Relaxed point defects in Hg3In2As4Se12 (P-42c)

Each is one defect in a periodic cell, named by the atoms that it adds and removes. Nearby atoms may have rearranged, and its site needn't be the most stable one. Unless it was free, the lattice is the bulk crystal's, which may come from another functional.

As in place of one Hg atom (As17Hg11In8Se48, charge +2, atomic moments summing to 0.7 μB), relaxed in r2SCAN+rVV10:
84
Lattice="0 11.2236 -10.293 11.2236 0 -10.293 -11.2236 0 -10.293" pbc="T T T"
In 0.057 8.571 -28.069
Se -1.78 9.996 -26.993
As -2.836 8.392 -25.599
As 2.844 8.5 -25.563
Se -4.383 10.107 -24.815
Se 1.283 9.402 -24.004
Hg -5.678 8.485 -23.053
In -2.757 11.161 -23.029
Se -3.797 6.924 -22.054
Se -1.248 9.556 -21.745
Se -7.087 10.179 -21.481
Se 4.475 10.075 -21.382
As 2.828 8.363 -20.84
As -2.601 2.758 -20.624
Hg -5.612 5.609 -20.535
As -2.832 8.418 -20.384
As 8.601 8.78 -20.441
Se -1.138 6.727 -19.829
Se 1.068 4.163 -19.658
Se 4.525 7.074 -19.482
Se -1.731 1.177 -19.063
Se -4.298 3.686 -19.141
Se -6.927 7.537 -19.145
Se 2.081 9.699 -19.045
Se -9.487 10.045 -19.05
Hg 2.897 5.356 -18.075
Hg 8.325 5.865 -18.07
In 0.115 8.295 -18.115
Hg -2.708 5.483 -17.993
Hg -8.516 5.741 -17.996
In -0.063 2.65 -17.773
Se -1.669 9.859 -17.116
Se -6.895 3.831 -17.045
Se -4.331 7.395 -17.044
Se 4.52 3.676 -16.87
Se 6.698 7.545 -16.869
Se 1.77 1.227 -16.688
Se 1.305 6.703 -16.354
Se -1.189 4.34 -16.074
Se -10.04 6.881 -16.076
As 8.309 2.843 -15.563
As -2.666 8.363 -15.561
As 2.91 8.38 -15.566
Hg -5.613 5.612 -15.527
As -2.85 2.724 -15.267
As 2.832 2.834 -15.302
Hg 5.609 5.611 -15.294
Se -6.995 1.116 -14.816
Se -4.23 10.112 -14.813
Se 4.379 1.118 -14.522
Se 1.186 9.519 -14.358
Se -3.936 4.355 -13.813
Se 7.504 4.351 -13.838
Se -7.295 6.868 -13.816
Se 3.711 6.872 -13.842
Se -1.292 1.827 -13.703
In 2.579 11.217 -13.05
Hg -5.749 2.581 -12.991
Hg -5.478 8.638 -12.997
Hg 5.674 2.731 -12.756
In 2.752 0.063 -12.737
Se -10.048 1.922 -11.979
Se -1.175 9.303 -11.973
Se 3.795 4.299 -11.762
Se -7.601 4.066 -11.664
Se -3.632 7.153 -11.664
Se 1.242 1.668 -11.454
Se 7.085 1.043 -11.185
Se -4.479 1.146 -11.085
As -5.613 5.613 -10.81
As -2.829 2.858 -10.552
As 2.597 8.468 -10.328
As -8.607 2.441 -10.146
As 2.825 2.806 -10.093
Se 1.13 4.498 -9.536
Se -1.076 7.057 -9.366
Se -4.527 4.15 -9.192
Se -2.088 1.527 -8.75
In -0.118 2.927 -7.821
Se 1.666 1.365 -6.822
Se -1.308 4.518 -6.058
As 2.663 2.863 -5.269
Se -1.189 1.711 -4.059
In -2.577 0.006 -2.754

As in place of one In atom (As17Hg12In7Se48, charge +2), relaxed in r2SCAN+rVV10:
84
Lattice="0 11.2236 -10.293 11.2236 0 -10.293 -11.2236 0 -10.293" pbc="T T T"
In -0.004 8.472 -28.308
Se -1.805 9.965 -27.24
As -2.752 8.411 -25.704
Se -4.371 10.092 -24.94
Se 1.223 9.55 -24.46
Hg -5.61 8.477 -23.156
In 2.681 11.215 -23.169
Hg 5.612 8.468 -23.141
In -2.759 11.19 -23.143
Se -3.757 6.851 -22.125
Se -1.244 9.427 -22.064
Se -6.856 10.107 -21.386
Se 4.321 10.111 -21.413
As -2.695 2.917 -20.652
As 2.682 8.445 -20.662
As -2.814 8.475 -20.568
As 8.381 8.442 -20.509
Se -1.113 6.876 -19.782
Se 1.091 4.233 -19.635
Se -1.517 1.36 -19.07
Se -4.302 3.769 -19.093
Se -6.875 7.443 -19.096
Se 4.306 7.47 -19.12
Se -9.42 9.985 -19.052
Se 1.738 10.008 -19.141
Hg -2.844 5.736 -18.106
As 0 2.805 -17.995
In -0.029 8.543 -18.006
Hg 2.799 5.713 -17.889
Se -6.859 3.797 -16.962
Se 6.861 7.441 -16.958
Se 1.525 1.393 -16.886
Se 4.302 3.773 -16.928
Se -4.367 7.472 -16.875
Se -1.816 10.002 -16.898
Se -1.121 4.237 -16.378
Se -10.083 6.845 -16.257
Se 1.077 6.896 -16.226
As -2.827 2.591 -15.533
As -8.381 8.449 -15.529
As 2.796 8.498 -15.484
As -8.486 2.86 -15.41
Hg -5.642 5.598 -15.39
Hg 5.653 5.653 -15.362
As -2.721 8.442 -15.357
As 2.716 2.943 -15.331
Se 4.237 1.14 -14.718
Se -6.853 1.194 -14.643
Se -4.346 10.113 -14.586
Se -1.246 1.68 -14.034
Se 7.453 4.244 -13.958
Se -3.687 4.303 -14.024
Se 1.24 9.5 -13.998
Se -7.476 6.88 -13.894
Se 3.748 6.883 -13.92
Hg 5.623 2.687 -12.859
Hg -5.609 2.767 -12.845
In -2.668 11.199 -12.85
Se 1.218 1.774 -11.766
Se 3.785 4.266 -11.801
Se -3.774 6.848 -11.814
Se -9.967 1.734 -11.743
Se -7.509 4.325 -11.694
Se -1.228 9.477 -11.621
Se -4.334 1.171 -11.094
Se 7.004 1.131 -11.007
Hg 5.573 5.647 -10.368
As -2.709 2.843 -10.327
Hg -5.584 5.601 -10.261
As 2.734 8.444 -10.324
As -8.402 2.609 -10.214
As 2.793 2.676 -10.232
Se 1.14 4.337 -9.525
Se -1.138 6.846 -9.481
Se -1.727 1.247 -8.869
Se -4.33 3.768 -8.758
Hg 2.733 5.597 -7.756
In 0.023 2.736 -7.725
Hg -2.72 5.603 -7.684
Se 1.798 1.267 -6.599
Se -1.121 4.323 -5.932
As -2.778 2.658 -5.238
Se -1.203 1.724 -3.716
In 2.78 0.002 -2.602

As in place of one In atom (As17Hg12In7Se48, charge +1, atomic moments summing to 0.7 μB), relaxed in r2SCAN+rVV10:
84
Lattice="0 11.2236 -10.293 11.2236 0 -10.293 -11.2236 0 -10.293" pbc="T T T"
In -0.002 8.472 -28.303
Se -1.808 9.951 -27.228
As -2.745 8.387 -25.698
Se -4.368 10.063 -24.94
Se 1.205 9.548 -24.448
Hg -5.615 8.45 -23.162
Hg 5.61 8.48 -23.133
In -2.756 11.172 -23.149
Se -3.761 6.838 -22.123
Se -1.252 9.408 -22.048
Se -6.868 10.075 -21.395
Se 4.309 10.132 -21.42
As 2.708 8.436 -20.654
As -2.663 2.902 -20.615
Hg 5.636 5.618 -20.552
As -2.835 8.458 -20.556
As 8.4 8.473 -20.489
Se 1.223 4.364 -19.886
Se -1.153 6.851 -19.759
Se 1.722 9.994 -19.152
Se -4.291 3.772 -19.069
Se -6.873 7.422 -19.107
Se 4.336 7.495 -19.103
Se -9.426 9.971 -19.075
Se -1.479 1.423 -19.02
As -0.004 3.017 -17.996
Hg -2.786 5.678 -17.971
Hg 2.756 5.659 -18.031
In -0.029 8.51 -18.012
Se 1.497 1.452 -16.976
Se 4.3 3.778 -16.958
Se -6.849 3.787 -16.931
Se 6.863 7.407 -16.94
Se -4.397 7.483 -16.896
Se -1.806 9.978 -16.89
Se -10.076 6.847 -16.256
Se 1.115 6.865 -16.265
Se -1.256 4.392 -16.106
As -2.887 2.692 -15.469
As -8.394 8.476 -15.533
As 2.811 8.474 -15.504
As -8.475 2.833 -15.389
As 2.685 2.923 -15.389
Hg -5.642 5.624 -15.381
Hg 5.619 5.595 -15.38
As -2.75 8.421 -15.366
Se 4.233 1.138 -14.735
Se -6.855 1.145 -14.646
Se -4.341 10.12 -14.582
Se -1.285 1.694 -14.026
Se 7.446 4.235 -13.953
Se 1.241 9.474 -14.025
Se -3.781 4.331 -13.904
Se -7.488 6.915 -13.897
Se 3.743 6.864 -13.928
In 2.672 0.001 -12.894
Hg 5.623 2.632 -12.864
In 2.76 11.204 -12.892
Hg -5.616 2.712 -12.835
In -2.664 11.199 -12.841
Se -9.937 1.747 -11.754
Se 1.216 1.787 -11.775
Se -7.434 4.349 -11.781
Se 3.806 4.261 -11.807
Se -3.765 6.889 -11.792
Se -1.21 9.483 -11.62
Se -4.338 1.116 -11.076
Se 7.011 1.13 -11
As -8.354 2.686 -10.259
As -2.718 2.811 -10.348
Hg 5.611 5.595 -10.336
As 2.726 8.413 -10.331
As 2.802 2.68 -10.246
Se 1.15 4.338 -9.516
Se -1.137 6.848 -9.48
Se -1.72 1.236 -8.872
Se -4.326 3.758 -8.78
In 0.027 2.73 -7.728
Hg -2.723 5.588 -7.693
Hg 2.752 5.583 -7.74
Se 1.806 1.261 -6.603
Se -1.118 4.318 -5.937
As -2.779 2.658 -5.23
Se -1.198 1.721 -3.716

In in place of one Se atom (As16Hg12In9Se47, charge +1), loosely relaxed in r2SCAN+rVV10:
84
Lattice="0 11.2236 -10.293 11.2236 0 -10.293 -11.2236 0 -10.293" pbc="T T T"
In 0.008 8.516 -28.262
Se -1.716 9.998 -27.079
As -2.721 8.37 -25.682
Se -4.248 10.076 -24.809
Se 1.414 9.558 -24.295
Hg -5.586 8.446 -23.082
Se -3.726 6.882 -21.98
Se -1.145 9.341 -22.027
Se 4.546 9.985 -21.53
Se -6.877 10.094 -21.363
As 2.852 8.255 -21.218
As -2.669 2.791 -20.664
As 2.785 2.743 -20.503
As 8.401 8.446 -20.511
Hg -5.598 5.6 -20.438
Hg 5.509 5.665 -20.368
As -2.782 8.468 -20.409
In 1.048 10.078 -20.286
Se 1.051 4.344 -19.827
Se -1.071 6.976 -19.587
Se -1.743 1.207 -19.151
Se 4.045 7.616 -19.172
Se -9.507 10.002 -19.163
Se -4.243 3.757 -19.068
Se -6.972 7.449 -19.098
Hg 2.513 5.749 -18.069
In 0.006 2.707 -18.026
Hg -2.661 5.589 -17.924
In 0.024 8.954 -17.939
Se -6.904 3.709 -17.038
Se 4.209 3.96 -17.008
Se -4.365 7.417 -16.996
Se 6.857 7.51 -16.971
Se 1.814 1.281 -16.896
Se -2.006 10.123 -16.899
Se 1.056 7.137 -16.282
Se -1.041 4.322 -16.192
Se -10.101 6.885 -16.192
Hg -5.57 5.518 -15.533
Hg 5.573 5.681 -15.47
As -8.326 8.434 -15.511
As -2.665 2.669 -15.412
As 2.693 2.924 -15.427
As -2.788 8.445 -15.44
As 2.834 8.562 -15.402
Se -6.85 1.093 -14.679
Se 4.449 1.348 -14.733
Se -4.452 10.043 -14.625
Se -3.761 4.287 -13.969
Se 7.437 4.43 -13.962
Se -7.411 6.772 -14.006
Se 3.761 6.895 -13.886
Se 1.244 9.524 -13.93
Se -1.095 1.834 -13.807
In 3.07 0.018 -12.994
Hg -5.666 2.756 -12.892
Hg -5.437 8.218 -12.947
In -2.8 11.165 -12.877
In -8.459 0.047 -12.841
In -2.604 0.029 -12.802
Hg 5.666 2.862 -12.791
Se -9.967 1.804 -11.766
Se -1.309 9.381 -11.79
Se 3.695 4.234 -11.682
Se -7.432 4.355 -11.733
Se -3.746 6.704 -11.649
Se 1.422 1.26 -11.332
Se -4.337 1.14 -11.127
Se 6.874 1.157 -11.095
As 2.671 8.436 -10.386
As -2.798 2.883 -10.349
As 2.934 2.707 -9.977
Se 1.133 4.256 -9.459
Se -1.115 6.872 -9.422
Se -1.754 1.239 -8.953
Se -4.367 3.74 -8.701
In -0.054 2.674 -7.682
Hg -2.764 5.615 -7.686
Hg 2.692 5.622 -7.664
Se 1.771 1.103 -6.752
Se -1.143 4.303 -5.924
As -2.865 2.732 -5.161
As 2.724 2.688 -5.222
Se -1.312 1.74 -3.663

In in place of one Se atom (As16Hg12In9Se47, charge +3), loosely relaxed in r2SCAN+rVV10:
84
Lattice="0 11.2236 -10.293 11.2236 0 -10.293 -11.2236 0 -10.293" pbc="T T T"
Se -1.859 9.948 -27.291
As 2.801 8.66 -25.802
As -2.713 8.336 -25.721
Se -4.342 9.917 -24.843
Se 1.242 9.643 -24.311
In -2.632 11.031 -23.211
Hg 5.566 8.607 -23.092
In -7.828 10.958 -22.908
Hg -6.003 8.947 -22.503
Se -1.167 9.276 -22.041
Se -4.121 7.156 -21.906
Se 4.32 10.201 -21.357
As 2.722 8.466 -20.686
As 8.36 8.416 -20.555
As -2.74 2.931 -20.479
As -2.757 8.556 -20.44
Hg -5.492 5.596 -20.198
Se 1.298 4.305 -19.914
Se -1.182 6.798 -19.737
Se -9.56 9.776 -19.596
Se -1.611 1.237 -19.264
Se 4.368 7.45 -19.199
Se 1.736 9.976 -19.114
Se -4.254 3.765 -18.764
Se -6.85 7.444 -18.686
In 0.213 2.645 -18.137
Hg 2.847 5.575 -18.092
In 11.155 8.472 -18.086
In 0.097 8.342 -18.045
Hg -8.569 5.515 -17.669
Hg -2.554 5.593 -17.733
Se 2.063 1.172 -17.144
Se 4.463 3.834 -16.905
Se 6.865 7.395 -16.95
Se -1.611 9.949 -16.765
Se -6.896 3.759 -16.695
Se -4.153 7.453 -16.698
Se -0.879 4.158 -16.228
Se 1.207 6.806 -16.237
Se -10.145 7.038 -16.193
As -2.626 2.563 -15.563
As 2.774 2.773 -15.522
As 2.929 8.398 -15.522
As 8.407 2.834 -15.41
Hg 5.609 5.685 -15.342
In 0.101 11.219 -15.177
As -8.396 2.75 -15.11
As -2.671 8.445 -15.104
Hg -5.516 5.624 -15.048
Se -6.745 1.029 -14.703
Se 4.424 1.229 -14.574
Se -4.284 10.21 -14.591
Se -1.122 1.558 -14.033
Se -3.568 4.185 -13.963
Se 3.79 6.947 -13.853
Se -7.483 7.029 -13.937
Se 7.556 4.402 -13.816
Se 1.428 9.431 -13.827
Hg -5.403 2.603 -12.875
In 2.723 0.15 -12.838
Hg 5.536 2.923 -12.822
In 8.34 0.035 -12.613
Se -7.308 4.259 -11.982
Se -3.785 6.914 -11.937
Se 1.281 1.969 -11.753
Se -1.281 9.523 -11.662
Se -9.517 1.355 -11.527
Se 3.857 4.511 -11.54
Se -4.275 0.927 -11.116
Se 6.802 1.311 -10.956
As -2.695 2.655 -10.379
Hg -5.568 5.599 -10.399
As -8.102 2.773 -10.232
As 2.847 2.779 -10.168
As 2.978 8.068 -10.158
Se -1.181 6.789 -9.54
Se 1.185 4.394 -9.356
Se -4.346 3.678 -8.909
Se -1.735 1.166 -8.767
Hg -2.854 5.568 -7.816
In -0.076 2.791 -7.719
Se 1.743 1.261 -6.506
Se -1.144 4.39 -5.923
Se -1.209 1.8 -3.476

In in place of one Se atom (As16Hg12In9Se47, charge +5), relaxed in r2SCAN+rVV10:
84
Lattice="0 11.2236 -10.293 11.2236 0 -10.293 -11.2236 0 -10.293" pbc="T T T"
Se -1.917 9.879 -27.413
As 2.849 8.578 -25.789
Se -4.276 10.029 -24.958
Se 1.241 9.582 -24.356
In -2.573 11.074 -23.21
Hg -5.683 8.684 -23.06
Hg 5.539 8.611 -23.017
In -7.759 10.787 -22.821
Se -1.172 9.21 -22.135
Se -3.983 7.031 -21.881
Se 4.242 10.253 -21.359
As 2.67 8.505 -20.67
As 8.391 8.403 -20.503
As -8.298 8.483 -20.517
As -2.736 8.571 -20.463
As -2.831 2.97 -20.443
Hg -5.591 5.693 -20.194
Se 1.273 4.26 -19.942
Se -1.175 6.833 -19.694
Se -9.587 10.04 -19.353
Se 4.347 7.461 -19.231
Se -1.738 1.304 -19.148
Se 1.763 9.993 -19.031
Se -4.356 3.839 -18.754
Se -6.945 7.577 -18.823
Hg 2.804 5.6 -18.16
In 0.134 2.724 -18.117
In 0.085 8.371 -18.002
Hg -8.507 5.462 -17.751
Hg -2.655 5.653 -17.758
Se 4.424 3.824 -16.964
Se 6.837 7.371 -16.958
Se 1.817 1.141 -16.948
Se -1.641 9.948 -16.7
Se -6.887 3.737 -16.603
Se -4.221 7.496 -16.644
Se -0.931 4.268 -16.228
Se 1.234 6.793 -16.234
Se -10.086 6.96 -16.205
As -2.647 2.653 -15.561
As 2.806 2.756 -15.504
As 8.516 8.319 -15.487
As 2.917 8.413 -15.543
As 8.423 2.782 -15.403
Hg 5.634 5.614 -15.365
In 0.101 11.221 -15.13
As -8.403 2.748 -15.004
Hg -5.501 5.623 -15.026
As -2.705 8.422 -15.033
Se 4.453 1.173 -14.651
Se -6.76 1.001 -14.595
Se -4.265 10.205 -14.475
Se -1.068 1.491 -14.205
Se -3.531 4.207 -13.878
Se 3.79 6.923 -13.865
Se -7.479 6.991 -13.87
Se 7.526 4.355 -13.832
Se 1.444 9.383 -13.803
In 2.704 0.127 -12.93
Hg -5.386 2.616 -12.85
Hg 5.565 2.809 -12.84
In 8.372 0.063 -12.524
Se 1.347 2.185 -12.117
Se -7.324 4.222 -11.961
Se -3.772 6.924 -11.913
Se 3.906 4.456 -11.575
Se -9.476 1.254 -11.517
Se -1.233 9.566 -11.542
Se -4.239 0.895 -11.126
Se 6.761 1.296 -10.901
Hg -5.574 5.596 -10.4
As -2.715 2.641 -10.324
As 2.81 2.737 -10.288
As -8.116 2.731 -10.224
Se -1.136 6.776 -9.532
Se 1.205 4.365 -9.395
Se -4.362 3.684 -8.861
Se -1.643 1.134 -8.824
Hg -2.808 5.557 -7.801
In -0.007 8.421 -7.765
In -0.04 2.792 -7.713
Se 1.762 1.281 -6.446
Se -1.148 4.367 -5.921
Se -1.21 1.826 -3.416

In in place of one Se atom (As16Hg12In9Se47, charge -1), relaxed in r2SCAN+rVV10:
84
Lattice="0 11.2236 -10.293 11.2236 0 -10.293 -11.2236 0 -10.293" pbc="T T T"
Se -1.621 9.919 -27.059
As -2.727 8.319 -25.702
Se -4.347 10.01 -24.974
Se 1.417 9.601 -24.439
In 3.079 11.22 -23.338
Hg -5.551 8.438 -23.119
Se -1.25 9.401 -22.199
Se -3.668 6.878 -22.03
Se 4.374 10.059 -21.413
Se -6.807 10.063 -21.341
As 2.489 8.512 -21.093
As 2.783 2.777 -20.492
Hg -5.523 5.585 -20.525
As 8.468 8.44 -20.525
As -2.742 8.507 -20.484
In 0.638 10.541 -20.325
Se 0.971 4.295 -19.805
Se -0.976 7.084 -19.659
Hg 5.211 6.079 -19.418
Se -9.459 9.944 -19.159
Se -1.792 1.115 -19.131
Se -4.168 3.769 -19.117
Se -6.904 7.41 -19.132
Se 2.953 8.218 -18.8
Hg -2.58 5.687 -18.053
In -0.037 2.622 -18.016
In -11.165 8.419 -17.99
Hg 2.294 5.721 -17.947
In 0.336 8.954 -17.881
Se 4.125 3.988 -17.054
Se 6.916 7.416 -17.071
Se -6.769 3.739 -16.968
Se -4.33 7.395 -16.988
Se 1.804 1.226 -16.912
Se -1.86 10.01 -16.817
Se -1.112 4.294 -16.255
Se -10.015 6.808 -16.22
Se 0.915 6.966 -15.963
Hg 5.576 5.657 -15.556
As -8.274 8.396 -15.528
As -2.83 2.767 -15.433
As 2.715 2.841 -15.421
Hg -5.55 5.612 -15.402
As -2.737 8.37 -15.395
As 2.78 8.405 -15.359
Se 4.509 1.276 -14.81
Se -6.707 1.229 -14.551
Se -4.436 9.954 -14.568
Se 7.479 4.383 -14.071
Se -1.213 1.737 -14.004
Se -3.678 4.418 -13.869
Se -7.433 6.814 -13.904
Se 1.336 9.577 -13.894
Se 3.831 6.818 -13.83
In -2.784 0.023 -12.946
Hg 5.739 2.782 -12.882
In -2.721 11.101 -12.911
In -8.341 0.083 -12.819
Hg -5.641 3.029 -12.673
Hg -5.498 8.285 -12.732
Se -1.254 9.259 -11.915
Se -9.93 1.793 -11.797
Se 3.818 4.255 -11.762
Se 1.422 1.539 -11.687
Se -7.401 4.492 -11.5
Se -3.96 6.725 -11.368
Se -4.326 1.117 -11.14
Se 6.915 1.104 -11.146
As 8.6 2.72 -10.39
As 2.726 8.404 -10.404
As -2.714 2.786 -10.348
As 2.967 2.664 -10.163
Se 1.214 4.215 -9.471
Se -1.046 6.829 -9.478
Se -1.502 1.044 -9.067
Se -4.241 3.608 -8.76
Hg -2.72 5.508 -7.812
In 0.092 2.542 -7.709
Hg 2.799 5.549 -7.701
Se 1.966 1.071 -6.734
Se -1.051 4.194 -6.015
As -2.789 2.659 -5.227
As 2.83 2.713 -5.193
Se -1.262 1.718 -3.665

In in place of one Se atom (As16Hg12In9Se47, charge -3), loosely relaxed in r2SCAN+rVV10:
84
Lattice="0 11.2236 -10.293 11.2236 0 -10.293 -11.2236 0 -10.293" pbc="T T T"
Se -1.681 9.83 -27.24
Se -4.378 9.924 -25.056
Se 1.399 9.521 -24.67
In -2.735 11.145 -23.385
In 8.371 11.195 -23.058
Hg 5.596 8.226 -22.917
Se -1.139 9.459 -22.265
Se -3.586 6.898 -22.018
Se 4.259 10.188 -21.6
Se -6.7 9.969 -21.272
As 2.333 8.765 -21.034
As -2.718 2.825 -20.622
As -2.669 8.637 -20.605
As 2.787 2.826 -20.451
In 1.013 10.916 -19.903
Se 1.013 4.423 -19.844
Se -0.948 7.226 -19.64
Hg 5.296 6.051 -19.502
Se -1.765 1.235 -19.116
Se -9.425 9.89 -19.145
Se -4.17 3.921 -19.025
Se -6.85 7.304 -19
Se 3.132 8.432 -18.828
Hg -2.57 5.859 -18.081
Hg 2.425 5.959 -18.086
In -0.031 2.786 -18.035
In 0.246 9.1 -17.841
Se 4.147 4.089 -17.166
Se 6.938 7.313 -17.13
Se 1.794 1.329 -16.989
Se -6.743 3.6 -16.849
Se -4.343 7.437 -16.839
Se -1.934 10.045 -16.665
Se -9.942 6.661 -16.357
Se -1.126 4.4 -16.247
Se 0.946 7.116 -16.072
As -2.872 2.815 -15.572
As -8.24 8.281 -15.644
As 2.784 2.921 -15.513
Hg 5.562 5.644 -15.504
As 8.499 8.264 -15.491
Hg -5.558 5.553 -15.388
As 2.76 8.596 -15.39
As -8.365 2.744 -15.247
As -2.778 8.418 -15.221
Se 4.554 1.321 -14.938
Se -6.714 1.17 -14.389
Se -4.501 9.978 -14.422
Se -1.254 1.643 -14.27
Se 7.411 4.368 -14.016
Se -3.653 4.365 -13.87
Se -7.475 6.758 -13.916
Se 3.744 6.879 -13.939
Se 1.339 9.498 -13.7
In 2.933 0.056 -13.295
Hg 5.686 8.302 -12.856
Hg 5.466 2.829 -12.812
In -8.329 0.007 -12.653
Hg -5.521 2.972 -12.542
Se 1.349 1.753 -12.208
Se 3.834 4.511 -11.841
Se -1.276 9.439 -11.768
Se -9.952 1.687 -11.622
Se -7.428 4.424 -11.623
Se -3.848 6.718 -11.529
Se -4.185 1.007 -11.181
Se 6.8 1.207 -11.031
As -2.538 2.628 -10.367
Hg 5.67 5.54 -10.412
As 2.847 8.31 -10.302
As -2.75 8.382 -10.209
As 2.576 1.873 -10.085
Se -1.01 6.76 -9.548
Se 1.196 3.805 -9.431
Se -1.468 0.903 -8.963
Se -4.126 3.517 -8.885
Hg 2.877 5.252 -7.956
Hg -2.674 5.425 -7.858
In 0.1 8.325 -7.728
In 0.038 2.457 -7.5
Se 1.857 1.051 -6.331
Se -1.101 4.206 -5.932
As -2.853 2.681 -5.14
Se -1.34 1.752 -3.547

In in place of one Se atom (As16Hg12In9Se47, charge +2, atomic moments summing to 0.6 μB), loosely relaxed in r2SCAN+rVV10:
84
Lattice="0 11.2236 -10.293 11.2236 0 -10.293 -11.2236 0 -10.293" pbc="T T T"
Se -1.889 9.975 -27.351
As -2.701 8.381 -25.763
As 2.756 8.646 -25.83
Se -4.348 9.911 -24.886
Se 1.231 9.635 -24.3
In -2.683 11.009 -23.233
Hg 5.563 8.577 -23.111
In -7.802 10.943 -22.838
Hg -6.031 8.959 -22.366
Se -1.192 9.303 -22.013
Se -4.146 7.157 -21.899
Se 4.328 10.192 -21.377
As 2.732 8.46 -20.702
As 8.382 8.414 -20.559
As -2.73 2.933 -20.493
As -2.785 8.549 -20.433
Hg -5.529 5.611 -20.146
Se 1.291 4.314 -19.915
Se -1.192 6.799 -19.733
Se -9.453 9.824 -19.43
Se -1.575 1.242 -19.298
Se 4.377 7.452 -19.212
Se 1.745 9.97 -19.131
Se -4.244 3.749 -18.774
Se -6.855 7.45 -18.731
In 0.214 2.656 -18.128
Hg 2.858 5.571 -18.106
In 0.103 8.34 -18.056
In 11.181 8.559 -18.121
Hg -8.503 5.607 -17.651
Hg -2.563 5.585 -17.728
Se 2.055 1.198 -17.098
Se 6.873 7.393 -16.969
Se 4.477 3.848 -16.898
Se -1.596 9.945 -16.763
Se -6.907 3.746 -16.699
Se -4.15 7.454 -16.696
Se 1.219 6.807 -16.251
Se -0.886 4.157 -16.218
Se -10.201 7.042 -16.198
As -2.626 2.547 -15.554
As 2.79 2.806 -15.499
As 2.941 8.396 -15.5
As 8.4 2.832 -15.431
Hg 5.61 5.729 -15.332
In 0.123 11.207 -15.17
As -8.382 2.733 -15.105
Hg -5.535 5.598 -15.077
As -2.663 8.435 -15.103
Se -6.751 1 -14.691
Se 4.426 1.231 -14.573
Se -4.271 10.201 -14.584
Se -1.139 1.548 -14.009
Se -3.582 4.174 -13.967
Se -7.491 7.025 -13.962
Se 7.556 4.397 -13.831
Se 3.78 6.939 -13.832
Se 1.439 9.422 -13.812
Hg -5.422 2.58 -12.895
In 2.717 0.148 -12.848
Hg 5.554 2.912 -12.814
In 8.36 0.031 -12.615
Se -7.303 4.267 -11.984
Se -3.771 6.911 -11.945
Se 1.284 1.958 -11.736
Se -1.255 9.53 -11.656
Se -9.546 1.392 -11.618
Se 3.872 4.491 -11.546
Se -4.281 0.937 -11.109
Se 6.818 1.295 -10.955
As -2.686 2.656 -10.392
Hg -5.559 5.59 -10.406
As -8.141 2.755 -10.27
As 2.861 2.777 -10.159
As 2.721 7.903 -10.124
Se -1.143 6.809 -9.551
Se 1.22 4.397 -9.328
Se -4.321 3.694 -8.913
Se -1.731 1.171 -8.772
Hg -2.815 5.593 -7.834
In -0.055 2.789 -7.727
Se 1.75 1.247 -6.505
Se -1.142 4.381 -5.932
Se -1.214 1.799 -3.496

In in place of one Se atom (As16Hg12In9Se47, charge +4, atomic moments summing to 0.6 μB), relaxed in r2SCAN+rVV10:
84
Lattice="0 11.2236 -10.293 11.2236 0 -10.293 -11.2236 0 -10.293" pbc="T T T"
Se -1.863 9.925 -27.297
As 2.855 8.6 -25.787
Se -4.386 9.908 -24.874
Se 1.26 9.774 -24.461
In -2.652 11.034 -23.261
Hg 5.586 8.597 -23.06
In -7.831 10.915 -22.896
Hg -6.012 8.876 -22.583
Se -1.211 9.126 -22.272
Se -4.121 7.135 -21.886
Se 4.318 10.205 -21.348
As 2.717 8.467 -20.706
As 8.387 8.431 -20.529
As -2.719 8.57 -20.508
As -2.754 2.933 -20.446
Hg -5.525 5.594 -20.185
Se 1.281 4.272 -19.896
Se -1.194 6.791 -19.755
Se -9.503 9.813 -19.539
Se -1.661 1.257 -19.168
Se 4.364 7.44 -19.233
Se 1.692 9.976 -19.163
Se -4.288 3.77 -18.749
Se -6.857 7.481 -18.717
In 0.174 2.685 -18.073
Hg 2.845 5.581 -18.112
In 0.093 8.321 -18.065
In 11.193 8.466 -18.074
Hg -2.605 5.617 -17.762
Hg -8.54 5.516 -17.724
Se 2.023 1.203 -17.039
Se 6.854 7.393 -16.997
Se 4.452 3.819 -16.927
Se -1.63 9.914 -16.761
Se -6.905 3.76 -16.661
Se -4.184 7.466 -16.677
Se 1.222 6.801 -16.254
Se -0.925 4.221 -16.202
Se -10.11 7.013 -16.187
As -2.663 2.61 -15.553
As 2.803 2.819 -15.454
As 2.925 8.401 -15.525
As 8.407 2.843 -15.414
Hg 5.625 5.681 -15.372
As 8.478 8.317 -15.442
In 0.087 11.214 -15.197
As -8.413 2.766 -15.075
Hg -5.528 5.629 -15.057
As -2.69 8.421 -15.065
Se -6.769 1.038 -14.653
Se 4.464 1.255 -14.567
Se -4.28 10.199 -14.551
Se -1.136 1.558 -14.071
Se -3.589 4.202 -13.922
Se 3.788 6.911 -13.878
Se -7.496 7.008 -13.861
Se 7.559 4.426 -13.831
Se 1.426 9.417 -13.817
In 2.769 0.168 -12.84
Hg -5.396 2.592 -12.836
Hg 5.593 2.925 -12.802
In 8.353 0.056 -12.595
Se -7.342 4.219 -11.975
Se -3.743 6.93 -11.927
Se 1.298 1.996 -11.808
Se 3.87 4.508 -11.558
Se -1.247 9.579 -11.602
Se -9.493 1.264 -11.391
Se -4.245 0.896 -11.111
Se 6.8 1.31 -10.933
As -2.678 2.64 -10.382
Hg -5.557 5.588 -10.437
As -8.092 2.767 -10.178
As 2.857 2.773 -10.194
As 2.966 8.087 -10.199
Se -1.143 6.808 -9.543
Se 1.198 4.388 -9.372
Se -4.331 3.692 -8.934
Se -1.742 1.17 -8.744
Hg -2.818 5.569 -7.835
In -0.064 2.799 -7.726
Se 1.756 1.276 -6.503
Se -1.148 4.402 -5.936
Se -1.217 1.816 -3.472
